Relaxed surfaces of KCoO2 (P4/nmm)

Miller indices refer to the conventional cell with roughly a = 3.8 Å, c = 7.9 Å. A slab's termination, or an adsorbate's site, needn't be the most stable one. Unless it was free, the lattice is the bulk crystal's, which may come from another functional.

A (110) slab (8 Co, 8 K and 16 O atoms), relaxed in r2SCAN:
32
Lattice="5.352 0 0 0 7.9019 0 0 0 26.2792" pbc="T T F"
O 0 0 8.016
K 4.006 2.703 8.891
K 1.346 5.199 8.891
Co 1.164 0.791 9.191
O 1.379 2.5 9.152
O 3.973 5.402 9.152
Co 4.188 7.111 9.191
O 2.676 0 10.285
O 0 0 10.633
Co 3.985 0.742 11.801
O 3.997 2.469 11.751
K 1.33 2.744 11.803
K 4.022 5.158 11.803
O 1.355 5.433 11.751
Co 1.367 7.159 11.801
O 2.676 0 13.064
O 0 0 13.215
Co 1.309 0.742 14.478
O 1.321 2.469 14.527
K 4.006 2.744 14.476
K 1.346 5.158 14.476
O 4.031 5.433 14.527
Co 4.043 7.159 14.478
O 2.676 0 15.645
O 0 0 15.994
Co 3.84 0.791 17.088
O 4.055 2.5 17.127
O 1.297 5.402 17.127
Co 1.512 7.111 17.088
K 1.33 2.703 17.388
K 4.022 5.199 17.388
O 2.676 0 18.263

A (111) slab (20 Co, 20 K and 40 O atoms), relaxed in r2SCAN:
80
Lattice="5.352 0 0 0 16.6879 0 0 0 27.7886" pbc="T T F"
O 1.338 1.397 8.17
O 4.014 9.741 8.17
K 4.014 1.706 8.286
Co 4.014 8.031 8.321
K 1.338 10.05 8.286
Co 1.338 16.375 8.321
K 1.338 4.271 8.854
O 0.008 7.004 8.886
O 2.668 7.004 8.886
K 4.014 12.615 8.854
O 2.684 15.348 8.886
O 5.344 15.348 8.886
O 4.014 4.256 9.299
O 1.338 12.6 9.299
Co 4.014 5.866 9.909
Co 1.338 14.21 9.909
Co 1.338 7.298 10.308
Co 4.014 15.642 10.308
O 4.014 0.615 10.813
O 1.338 8.959 10.813
K 1.338 0.963 11.054
K 4.014 9.307 11.054
O 2.677 6.211 11.385
O 5.351 6.211 11.385
O 0.001 14.555 11.385
O 2.675 14.555 11.385
K 4.014 3.196 11.73
K 1.338 11.539 11.73
O 1.338 3.472 11.778
O 4.014 11.816 11.779
Co 1.338 5.09 12.385
Co 4.014 13.434 12.385
Co 4.014 6.456 12.878
Co 1.338 14.8 12.878
O 4.014 8.099 13.438
O 1.338 16.443 13.438
K 1.338 8.285 13.473
K 4.014 16.628 13.473
O 0.002 5.332 13.894
O 2.674 5.332 13.894
O 2.678 13.676 13.894
O 5.35 13.676 13.894
K 1.338 2.379 14.315
K 4.014 10.723 14.316
O 4.014 2.564 14.351
O 1.338 10.908 14.351
Co 4.014 4.207 14.91
Co 1.338 12.551 14.91
Co 1.338 5.573 15.404
Co 4.014 13.917 15.404
O 1.338 7.191 16.01
O 4.014 15.535 16.01
K 4.014 7.468 16.059
K 1.338 15.812 16.059
O 2.677 4.452 16.403
O 5.351 4.452 16.403
O 0.001 12.796 16.403
O 2.675 12.796 16.403
K 4.014 1.356 16.735
K 1.338 9.7 16.735
O 1.338 1.704 16.976
O 4.014 10.048 16.976
Co 1.338 3.365 17.481
Co 4.014 11.709 17.481
Co 4.014 4.798 17.879
Co 1.338 13.142 17.879
O 4.014 6.407 18.49
O 1.338 14.751 18.49
O 0.008 3.659 18.903
O 2.668 3.659 18.903
K 1.338 6.393 18.934
O 2.684 12.003 18.903
O 5.344 12.003 18.903
K 4.014 14.737 18.934
K 1.338 0.613 19.503
Co 4.014 2.633 19.467
K 4.014 8.957 19.503
Co 1.338 10.976 19.467
O 4.014 0.922 19.619
O 1.338 9.266 19.619

A (312) slab (20 Co, 20 K and 40 O atoms), relaxed in r2SCAN:
80
Lattice="9.5438 0 0 -3.5412 10.3571 0 0 0 27.7499" pbc="T T F"
K -1.905 7.934 7.734
O 0.136 6.577 8.553
O 5.735 6.379 8.654
Co 4.414 7.464 8.798
K 2.955 1.279 8.851
O 1.988 4.016 8.862
O 4.606 9.24 8.88
Co 1.528 5.733 9.12
K -1.513 4.701 9.331
Co 9.369 0.205 9.731
O -2.21 9.666 9.732
O 1.643 10.16 9.687
O 2.894 7.181 9.781
O 0.057 1.993 9.976
K 4.513 4.307 9.979
Co 3.067 9.377 10.195
Co 1.41 3.357 10.664
K 0.055 8.274 10.658
O 6.792 3.06 10.916
O 7.947 0.213 11.096
O 1.508 5.353 11.097
O 2.829 2.502 11.197
K 6.163 7.603 11.262
Co 8.198 2.204 11.424
Co 2.843 6.67 11.762
K 5.088 1.242 11.93
O -1.269 6.26 11.952
O 2.943 8.647 12.079
O 0.044 3.448 12.177
O 4.318 5.869 12.202
K 1.515 0.526 12.398
Co 0.149 5.444 12.517
Co 4.32 9.922 12.95
K 6.564 4.542 13.097
O 0.179 9.537 13.118
O 1.535 6.738 13.312
O 8.083 1.577 13.355
O 5.763 9.083 13.419
K 2.981 3.863 13.497
Co 1.619 8.724 13.628
Co -0.121 2.88 14.121
O 5.279 2.521 14.33
K -1.483 7.741 14.253
O -0.036 4.865 14.437
O 2.958 10.027 14.395
O 1.319 2.067 14.631
K 4.477 7.062 14.652
Co 6.722 1.682 14.8
Co 1.349 6.159 15.233
K 3.524 0.72 15.351
O 6.723 5.734 15.547
O 1.454 8.155 15.572
O 8.099 2.957 15.671
K 9.495 0.005 15.82
O 2.767 5.344 15.798
Co -1.345 4.933 15.987
Co 2.844 9.4 16.325
K 4.879 4.001 16.486
O -1.331 9.102 16.552
O 6.637 1.033 16.654
O -0.01 6.25 16.653
O 4.25 8.544 16.833
K 1.443 3.33 17.092
Co 0.087 8.247 17.085
Co 7.974 2.227 17.555
K 6.528 7.297 17.77
O 1.44 9.611 17.773
Co 5.214 1.042 18.017
O 3.708 1.938 18.018
O -1.397 4.423 17.969
O -0.145 1.444 18.063
K 3.011 6.899 18.414
Co -0.031 5.871 18.629
O 6.435 2.364 18.869
O -0.491 7.587 18.887
K -1.456 10.324 18.899
Co 6.626 4.14 18.951
O 5.305 5.225 19.094
O 1.361 5.026 19.196
K 3.402 3.669 20.016

A (310) slab (20 Co, 20 K and 40 O atoms), relaxed in r2SCAN:
80
Lattice="7.9019 0 0 0 11.9708 0 0 0 27.541" pbc="T T F"
K 2.784 9.517 7.66
O 5.423 9.537 7.702
Co 6.98 9.983 8.197
O 7.678 5.662 8.422
O 7.783 11.574 8.478
K 5.238 6.991 8.642
O 2.448 7.258 8.84
K 2.61 1.304 8.884
Co 0.728 7.024 9.009
O 5.288 1.15 9.144
Co 6.991 1.307 9.249
O 7.877 8.958 9.466
O 7.798 2.91 9.635
K 2.701 4.813 10.041
O 2.409 10.828 10.01
Co 7.122 4.786 10.101
O 5.399 4.821 10.208
Co 0.691 10.829 10.186
K 4.993 10.792 10.287
O 0.045 6.638 10.839
O 7.899 0.574 10.895
O 2.404 2.44 11.307
K 2.704 8.347 11.281
O 5.434 8.37 11.282
Co 7.162 8.37 11.34
Co 0.669 2.437 11.402
K 5.108 2.487 11.45
O 7.884 10.147 11.925
O 7.845 4.218 11.965
K 2.661 0.024 12.529
O 2.458 5.977 12.522
O 5.419 0.003 12.63
Co 0.722 5.993 12.569
K 5.205 6.017 12.568
Co 7.151 11.966 12.613
O 7.857 1.839 13.207
O 7.85 7.794 13.176
Co 0.725 9.552 13.738
O 2.457 9.558 13.679
K 2.691 3.648 13.771
Co 7.168 3.639 13.802
K 5.202 9.544 13.769
O 5.436 3.634 13.862
O 0.036 11.353 14.333
O 0.043 5.397 14.365
Co 0.742 1.226 14.927
O 2.474 1.218 14.909
K 5.233 1.196 15.01
K 2.689 7.175 14.972
O 5.435 7.214 15.018
Co 7.172 7.199 14.971
O 0.009 3.044 15.616
O 0.049 8.973 15.576
K 2.785 10.706 16.091
Co 7.225 10.755 16.139
Co 0.731 4.822 16.2
O 5.49 10.751 16.235
O 2.459 4.822 16.259
K 5.189 4.845 16.26
O 7.897 0.646 16.646
O 7.847 6.554 16.701
K 2.9 2.4 17.252
O 2.495 8.37 17.332
Co 7.202 2.362 17.354
Co 0.772 8.405 17.44
O 5.484 2.363 17.529
K 5.193 8.378 17.501
O 0.097 10.282 17.906
O 0.015 4.232 18.074
Co 0.902 11.885 18.292
O 2.605 0.072 18.398
Co 7.165 6.167 18.533
O 5.446 5.933 18.701
K 5.282 11.889 18.657
K 2.657 6.199 18.897
O 0.108 1.617 19.064
O 0.215 7.53 19.118
Co 0.914 3.208 19.342
O 2.471 3.653 19.836
K 5.112 3.673 19.88

A (310) slab (20 Co, 20 K and 40 O atoms), relaxed in r2SCAN:
80
Lattice="7.9019 0 0 0 11.9708 0 0 0 27.541" pbc="T T F"
O 0.341 8.265 7.868
K 2.748 9.422 8.071
K 5.174 3.584 8.273
O 2.514 3.532 8.361
O 5.433 9.581 8.406
Co 7.158 9.563 8.458
Co 0.916 3.897 8.805
O 0.003 11.372 8.969
O 0.087 5.457 9.071
K 2.722 1.104 9.383
O 5.45 1.281 9.449
K 5.252 7.214 9.451
Co 0.791 7.312 9.525
Co 7.132 0.933 9.609
O 2.517 7.253 9.638
O 0.012 2.853 10.052
O 7.848 9.006 10.299
O 5.488 4.81 10.685
K 5.116 10.742 10.721
O 2.449 10.769 10.684
Co 7.21 4.867 10.803
Co 0.721 10.768 10.778
K 2.855 4.926 10.853
O 7.878 0.598 11.406
O 0.011 6.613 11.427
Co 0.73 2.378 11.918
O 2.459 2.398 11.858
K 5.203 2.385 11.901
K 2.703 8.415 11.985
O 5.424 8.371 11.996
Co 7.16 8.392 12.019
O 0.033 4.191 12.531
O 0.023 10.189 12.598
K 2.7 0.005 13.135
O 5.432 0 13.144
Co 0.718 6.016 13.206
O 2.451 6.007 13.248
K 5.221 6.027 13.206
Co 7.165 11.969 13.173
O 0.026 1.812 13.725
O 7.876 7.787 13.816
K 2.681 3.572 14.335
O 5.451 3.592 14.293
Co 7.184 3.583 14.335
Co 0.737 9.6 14.368
O 2.47 9.599 14.397
K 5.202 9.593 14.406
O 7.879 11.381 14.943
O 7.869 5.408 15.01
Co 0.742 1.206 15.522
O 2.478 1.228 15.545
K 5.199 1.183 15.556
K 2.699 7.214 15.64
Co 7.172 7.221 15.623
O 5.442 7.201 15.683
O 7.891 2.985 16.114
O 0.023 9.001 16.135
Co 0.692 4.732 16.738
K 5.047 4.672 16.688
K 2.786 10.827 16.82
Co 7.181 10.802 16.763
O 2.414 4.789 16.856
O 5.453 10.8 16.857
O 0.054 0.592 17.242
O 7.89 6.745 17.489
O 5.384 2.345 17.903
Co 0.77 8.666 17.932
Co 7.111 2.286 18.016
K 2.65 2.384 18.09
O 2.452 8.318 18.092
K 5.18 8.494 18.158
O 7.815 4.141 18.47
O 7.899 10.197 18.572
Co 6.986 5.702 18.736
Co 0.744 0.036 19.083
O 2.469 0.018 19.135
O 5.388 6.067 19.18
K 2.728 6.015 19.268
K 5.154 0.177 19.47
O 7.561 1.333 19.673

A (100) slab (12 Co, 12 K and 24 O atoms), relaxed in r2SCAN:
48
Lattice="7.5742 0 0 0 7.9019 0 0 0 25.0278" pbc="T T F"
K 0.952 2.688 7.668
K 4.739 2.688 7.668
O 0.964 5.35 7.837
O 4.751 5.35 7.837
O 2.847 7.792 7.828
O 6.634 7.792 7.828
Co 0.792 7.046 7.936
Co 4.579 7.046 7.936
O 2.842 2.421 9.525
O 6.629 2.421 9.525
Co 2.832 0.683 9.646
Co 6.619 0.683 9.646
K 2.823 5.128 9.694
K 6.61 5.128 9.694
O 0.96 7.882 9.725
O 4.747 7.882 9.725
K 0.942 2.68 11.507
K 4.729 2.68 11.507
O 0.936 5.432 11.613
O 4.723 5.432 11.613
Co 0.939 7.164 11.593
Co 4.726 7.164 11.593
O 2.835 7.901 11.564
O 6.622 7.901 11.564
Co 2.832 0.738 13.435
Co 6.619 0.738 13.435
O 2.835 2.47 13.415
O 6.622 2.47 13.415
O 0.936 0.001 13.464
O 4.723 0.001 13.464
K 2.829 5.222 13.52
K 6.616 5.222 13.52
O 2.811 0.02 15.303
O 6.598 0.02 15.303
K 0.948 2.774 15.334
K 4.735 2.774 15.334
Co 0.939 7.219 15.382
Co 4.726 7.219 15.382
O 0.929 5.481 15.503
O 4.716 5.481 15.503
Co 2.979 0.856 17.092
Co 6.766 0.856 17.092
O 0.924 0.11 17.2
O 4.711 0.11 17.2
O 2.807 2.552 17.191
O 6.594 2.552 17.191
K 2.819 5.213 17.36
K 6.606 5.213 17.36

A (201) slab (24 Co, 24 K and 48 O atoms), relaxed in r2SCAN:
96
Lattice="7.5742 0 0 -3.7817 16.2512 0 0 0 27.1903" pbc="T T F"
K -0.94 13.743 7.789
K 2.848 13.742 7.789
O -0.958 11.233 8.465
O 2.829 11.232 8.465
O 0.948 8.863 9.025
O 4.735 8.863 9.025
Co -0.783 9.606 8.961
Co 3.004 9.606 8.961
O 2.845 0.491 9.155
O 6.632 0.492 9.155
O -2.851 14.512 9.341
O 0.936 14.512 9.341
Co 1.073 0.013 9.373
Co 4.86 0.013 9.372
K -0.951 6.084 9.526
K 2.836 6.085 9.525
K 0.972 11.891 10.224
K 4.759 11.891 10.224
O 2.832 3.563 10.252
O 6.619 3.563 10.252
Co 2.854 1.894 10.625
Co 6.641 1.894 10.625
O 0.93 1.198 10.885
O 4.717 1.198 10.885
O -0.955 9.228 10.892
O 2.832 9.228 10.893
Co 0.96 8.522 10.981
Co 4.747 8.522 10.981
O 0.947 6.806 11.27
O 4.734 6.807 11.27
K -0.91 14.715 11.447
K 2.877 14.716 11.447
K 0.946 4.131 12.021
K 4.733 4.132 12.021
O -0.927 12.071 12.139
O 2.86 12.071 12.139
Co -0.933 10.382 12.53
Co 2.854 10.382 12.53
O 2.849 1.574 12.667
O 6.637 1.574 12.667
O 0.959 9.662 12.67
O 4.746 9.662 12.67
Co 0.959 0.857 12.847
Co 4.746 0.857 12.847
K -0.942 7.01 13.238
K 2.845 7.01 13.238
O -2.814 15.407 13.204
O 0.973 15.407 13.204
O -0.946 4.374 13.986
O 2.841 4.375 13.987
K -2.818 12.771 13.952
K 0.969 12.771 13.952
Co 2.849 2.673 14.343
Co 6.636 2.673 14.343
O 0.959 1.956 14.524
O 4.746 1.956 14.524
O -0.931 10.119 14.52
O 2.856 10.119 14.52
Co 0.96 9.399 14.661
Co 4.747 9.399 14.661
O 0.954 7.71 15.051
O 4.741 7.71 15.051
K -0.919 15.65 15.17
K 2.868 15.65 15.17
K 0.937 5.065 15.743
K 4.724 5.066 15.743
O -0.919 12.975 15.92
O 2.867 12.975 15.92
Co -0.933 11.26 16.209
Co 2.854 11.26 16.209
O 2.879 2.332 16.306
O 6.666 2.332 16.305
O 0.982 10.553 16.297
O 4.77 10.553 16.298
Co 0.955 1.636 16.565
Co 4.742 1.636 16.565
O -2.805 16.218 16.938
O 0.982 16.218 16.939
K -0.945 7.89 16.966
K 2.842 7.89 16.966
K -2.809 13.697 17.665
K 0.978 13.697 17.665
Co 2.736 3.517 17.818
Co 6.523 3.517 17.818
O -0.909 5.269 17.849
O 2.878 5.269 17.85
O 0.964 3.038 18.035
O 4.751 3.039 18.036
Co 0.81 10.175 18.229
Co 4.597 10.175 18.23
O -0.921 10.919 18.165
O 2.866 10.918 18.165
O 0.985 8.549 18.726
O 4.772 8.548 18.726
K 0.966 6.039 19.402
K 4.754 6.038 19.402

A (101) slab (12 Co, 12 K and 24 O atoms), relaxed in r2SCAN:
48
Lattice="7.5742 0 0 -3.7817 8.7625 0 0 0 25.1769" pbc="T T F"
K 0.948 2.162 7.81
K 4.735 2.162 7.81
O -2.839 7.68 8.517
O 0.949 7.68 8.517
Co -1.067 8.111 8.831
Co 2.72 8.111 8.831
O 0.959 4.455 8.956
O 4.746 4.455 8.956
O 2.859 1.064 9.167
O 6.646 1.064 9.167
Co 0.939 6.012 9.667
Co 4.726 6.012 9.667
O -0.924 6.632 10.064
O 2.863 6.632 10.064
K -0.943 3.528 10.569
K 2.844 3.528 10.569
K 0.92 0.445 11.175
K 4.707 0.445 11.175
O 0.944 5.876 11.727
O 4.731 5.876 11.727
Co -0.953 6.541 12.05
Co 2.834 6.541 12.05
O 0.948 2.851 12.417
O 4.736 2.851 12.417
O -0.959 8.127 12.76
O 2.828 8.127 12.76
Co 0.942 4.437 13.127
Co 4.729 4.437 13.127
O -0.955 5.102 13.45
O 2.833 5.102 13.45
K 2.851 1.771 14.002
K 6.638 1.771 14.002
K -2.855 7.45 14.608
K 0.932 7.45 14.608
O 0.913 4.346 15.113
O 4.7 4.346 15.113
Co -0.95 4.966 15.509
Co 2.837 4.966 15.51
O 0.912 1.151 16.01
O 4.699 1.151 16.01
O -0.97 6.523 16.221
O 2.817 6.523 16.221
Co 1.056 2.867 16.346
Co 4.843 2.867 16.346
O -0.959 3.298 16.659
O 2.828 3.298 16.659
K 2.823 0.054 17.367
K 6.61 0.054 17.367

A (310) slab (20 Co, 20 K and 40 O atoms), relaxed in r2SCAN with the first 32 atoms held:
80
Lattice="7.9019 0 0 0 11.9708 0 0 0 26.942" pbc="T T F"
O 0 1.807 11.374
O 0 7.792 11.374
K 2.703 3.603 11.973
O 5.453 3.603 11.973
Co 7.185 3.603 11.973
Co 0.717 9.588 11.973
O 2.449 9.588 11.973
K 5.199 9.588 11.973
O 0 5.399 12.572
O 0 11.385 12.572
Co 0.717 1.21 13.171
O 2.449 1.21 13.171
K 5.199 1.21 13.171
K 2.703 7.195 13.171
O 5.453 7.195 13.171
Co 7.185 7.195 13.171
O 0 3.006 13.771
O 0 8.992 13.771
Co 0.717 4.803 14.37
O 2.449 4.803 14.37
K 5.199 4.803 14.37
K 2.703 10.788 14.37
O 5.453 10.788 14.37
Co 7.185 10.788 14.37
O 0 0.614 14.969
O 0 6.599 14.969
K 2.703 2.41 15.568
O 5.453 2.41 15.568
Co 7.185 2.41 15.568
Co 0.717 8.395 15.568
O 2.449 8.395 15.568
K 5.199 8.395 15.568
O 7.367 2.981 8.306
K 2.644 4.718 8.264
O 0.534 8.967 8.306
K 5.257 10.703 8.264
O 5.435 4.801 8.355
O 2.466 10.786 8.355
Co 7.039 4.617 8.836
Co 0.862 10.602 8.836
O 0.335 0.31 9.22
O 7.567 6.295 9.22
K 5.053 2.306 9.343
K 2.849 8.291 9.343
O 2.456 2.415 9.482
O 5.446 8.4 9.482
Co 0.741 2.273 9.584
Co 7.161 8.258 9.584
O 0.277 4.151 10.309
O 7.625 10.136 10.31
O 5.419 0.065 10.674
O 2.483 6.051 10.674
Co 7.147 0.016 10.825
K 2.78 0.065 10.766
Co 0.755 6.001 10.825
K 5.121 6.05 10.766
O 0.007 4.207 16.121
O 7.895 10.192 16.121
K 2.855 5.963 16.727
K 5.047 11.948 16.727
Co 0.732 0.021 16.753
O 2.457 0.027 16.807
O 5.445 6.013 16.807
Co 7.17 6.006 16.753
O 0 1.86 17.404
O 0 7.846 17.404
Co 0.731 3.688 17.895
Co 7.171 9.673 17.895
O 2.437 3.521 18.004
O 5.464 9.506 18.004
K 5.243 3.606 18.113
K 2.659 9.591 18.114
O 7.755 5.271 18.546
O 0.147 11.257 18.546
Co 6.962 0.772 18.815
Co 0.94 6.757 18.815
O 5.357 1.268 19.148
O 2.544 7.253 19.148
K 2.739 1.213 19.281
K 5.164 7.198 19.28
